Relaxed crystal structures

Co2PdSe4 (Fd-3m), relaxed in r2SCAN:
{"group": "Fd-3m", "origin": 2, "cell": {"a": 10.06}, "sites": [["Co", "16c", 0, 0, 0], ["Pd", "8b", 0.375, 0.375, 0.375], ["Se", "32e", 0.2353, 0.2353, 0.2353]]}

LiNiCoS4 (Imma), no spin, relaxed in r2SCAN:
{"group": "Imma", "cell": {"a": 6.862, "b": 6.767, "c": 9.594}, "sites": [["Li", "4e", 0, 0.25, 0.119], ["Co", "4b", 0, 0, 0.5], ["Ni", "4d", 0.25, 0.25, 0.75], ["S", "8h", 0, 0.9695, 0.2666], ["S", "8i", 0.2829, 0.25, 0.9866]]}

AgCo2Te4 (Fd-3m), relaxed in r2SCAN:
{"group": "Fd-3m", "origin": 2, "cell": {"a": 10.962}, "sites": [["Ag", "8a", 0.125, 0.125, 0.125], ["Co", "16d", 0.5, 0.5, 0.5], ["Te", "32e", 0.267, 0.267, 0.267]]}

CuCo2Se4 (Fd-3m), relaxed in r2SCAN:
{"group": "Fd-3m", "origin": 2, "cell": {"a": 9.953}, "sites": [["Cu", "8a", 0.125, 0.125, 0.125], ["Co", "16d", 0.5, 0.5, 0.5], ["Se", "32e", 0.2619, 0.2619, 0.2619]]}

Co2PdS4 (Fd-3m), relaxed in r2SCAN:
{"group": "Fd-3m", "origin": 2, "cell": {"a": 9.536}, "sites": [["Co", "16c", 0, 0, 0], ["Pd", "8b", 0.375, 0.375, 0.375], ["S", "32e", 0.2348, 0.2348, 0.2348]]}
